Relaxed structures: Cmc21 K2Se3(110) on P-3m1 AgScSe2(0001)

1 cell of K2Se3(110) on 4 of AgScSe2(0001), with [1-10] along [01-10]; the film is strained by +4.6% and +2.5% in the plane and −2.3% along its normal. The learned potential PET-MAD placed the film on the substrate, for up to three pairs of terminations. DFT then relaxed up to 6 Å on each side of the interface, with the rest of the substrate held and the rest of the film rigid, and the same atoms of each slab alone.

The interface (16 Ag, 16 K, 16 Sc and 56 Se atoms), relaxed in r2SCAN+rVV10:
104
Lattice="-5.8276 -3.3646 0 3.8851 -6.7291 0 0 0 64" pbc="T T F"
Ag 3.863 -6.73 7.024
Ag 1.921 -3.366 7.024
Se 1.909 -7.864 8.354
Se -1.906 -7.823 8.351
Se -3.848 -4.459 8.351
Se -0.033 -4.499 8.354
Sc 0.041 -6.697 9.855
Sc 3.848 -6.746 9.947
Sc 1.905 -3.381 9.947
Sc -1.902 -3.333 9.855
Se 0.007 -8.966 11.386
Se -1.936 -5.601 11.386
Se 1.942 -5.605 11.457
Se 0 -2.241 11.457
Ag 0 -6.729 13.186
Ag -1.942 -3.365 13.186
Ag 1.942 -3.365 13.186
Ag 0 0 13.186
Se -1.943 -7.851 14.944
Se -3.885 -4.486 14.944
Se 0 -4.486 14.944
Se -1.942 -1.122 14.944
Sc 0 -6.729 16.481
Sc -1.942 -3.365 16.481
Sc 1.942 -3.365 16.481
Sc 0 0 16.481
Se -1.943 -5.608 18.019
Se 1.942 -5.608 18.019
Se -3.885 -2.243 18.019
Se 0 -2.243 18.019
Ag 0 -6.729 19.777
Ag -1.942 -3.365 19.777
Ag 1.942 -3.365 19.777
Ag 0 0 19.777
Se -1.943 -7.851 21.535
Se -3.885 -4.486 21.535
Se 0 -4.486 21.535
Se -1.942 -1.122 21.535
Sc 0 -6.729 23.072
Sc -1.942 -3.365 23.072
Sc 1.942 -3.365 23.072
Sc 0 0 23.072
Se -1.943 -5.608 24.61
Se 1.942 -5.608 24.61
Se -3.885 -2.243 24.61
Se 0 -2.243 24.61
Ag 0 -6.729 26.368
Ag -1.942 -3.365 26.368
Ag 1.942 -3.365 26.368
Ag 0 0 26.368
Se -1.935 -7.864 28.15
Se 1.95 -7.831 28.1
Se -3.883 -4.467 28.142
Se 0.011 -4.48 28.081
Sc 0.039 -6.698 29.638
Sc -1.904 -3.327 29.612
Sc 3.853 -6.742 29.708
Sc 1.92 -3.377 29.657
Se -1.921 -5.604 31.098
Se -0.04 -8.938 31.212
Se 0.031 -2.221 31.16
Se 1.93 -5.605 31.254
Ag -2.092 -3.204 32.681
Ag -0.038 -6.733 32.889
K -3.561 -6.5 33.553
Se -0.731 -4.321 34.498
Se -0.787 -8.121 35.084
Se -0.162 -2.093 35.237
K 1.79 -5.989 35.85
K -2.39 -3.532 37.032
Se 1.217 -2.577 37.096
Se -1.192 -7.082 37.225
Se 0.696 -7.488 38.675
K -5.494 -3.369 38.982
K 0.84 -4.262 39.911
Se -2.68 -4.909 39.994
Se -2.024 -2.912 41.148
K -0.709 -7.1 41.813
Se 2.636 -6.354 41.873
Se -0.637 -3.737 42.92
K -4.145 -4.605 42.99
Se 2.593 -4.756 43.653
Se -1.168 -8.516 44.809
K -1.552 -1.16 44.886
K -0.893 -5.262 45.91
Se 1.416 -2.545 45.993
Se -3.757 -3.912 47.147
K -2.441 -8.101 47.812
Se 0.904 -7.354 47.872
Se -2.37 -4.737 48.92
K -0.05 -2.241 48.989
Se 0.86 -5.756 49.652
Se 2.927 -6.152 50.809
K -3.285 -2.16 50.885
K -2.625 -6.262 51.909
Se -0.317 -3.545 51.992
Se 0.382 -1.571 53.169
Se -0.806 -8.312 53.83
K 1.699 -5.765 53.853
Se -4.176 -5.793 55.006
K -1.749 -3.425 54.96
Se -0.663 -6.895 55.745
K -5.354 -3.164 56.741
Se 1.208 -7.685 56.963

The strained slab of Cmc21 K2Se3(110) alone (16 K and 24 Se atoms), relaxed in r2SCAN+rVV10:
40
Lattice="-5.8276 -3.3646 0 3.8851 -6.7291 0 0 0 38.4" pbc="T T F"
Se -0.483 -4.127 7.686
K -3.04 -6.316 7.872
Se -0.168 -2.104 8.866
Se -1.341 -8.655 9.605
K 1.21 -6.209 9.626
K -2.334 -3.615 10.745
Se 1.106 -2.725 10.782
Se -1.441 -7.096 11.417
Se 0.613 -7.526 12.588
K -5.554 -3.46 12.683
K 0.894 -4.252 13.71
Se -2.625 -4.9 13.793
Se -1.969 -2.903 14.947
K -0.654 -7.091 15.612
Se 2.691 -6.345 15.672
Se -0.582 -3.728 16.72
K -4.09 -4.596 16.789
Se 2.647 -4.746 17.452
Se -1.113 -8.507 18.609
K -1.497 -1.15 18.685
K -0.838 -5.253 19.709
Se -4.357 -5.9 19.792
Se -3.702 -3.903 20.947
K -2.387 -8.091 21.611
Se 0.959 -7.345 21.671
Se -2.315 -4.728 22.719
K 0.005 -2.231 22.788
Se 0.915 -5.746 23.451
Se 2.982 -6.142 24.608
K -3.23 -2.151 24.684
K -2.57 -6.253 25.708
Se -0.262 -3.536 25.791
Se 0.437 -1.561 26.968
Se -0.752 -8.303 27.629
K 1.754 -5.755 27.652
Se -4.121 -5.783 28.805
K -1.694 -3.416 28.759
Se -0.608 -6.885 29.544
K -5.299 -3.155 30.541
Se 1.262 -7.676 30.762
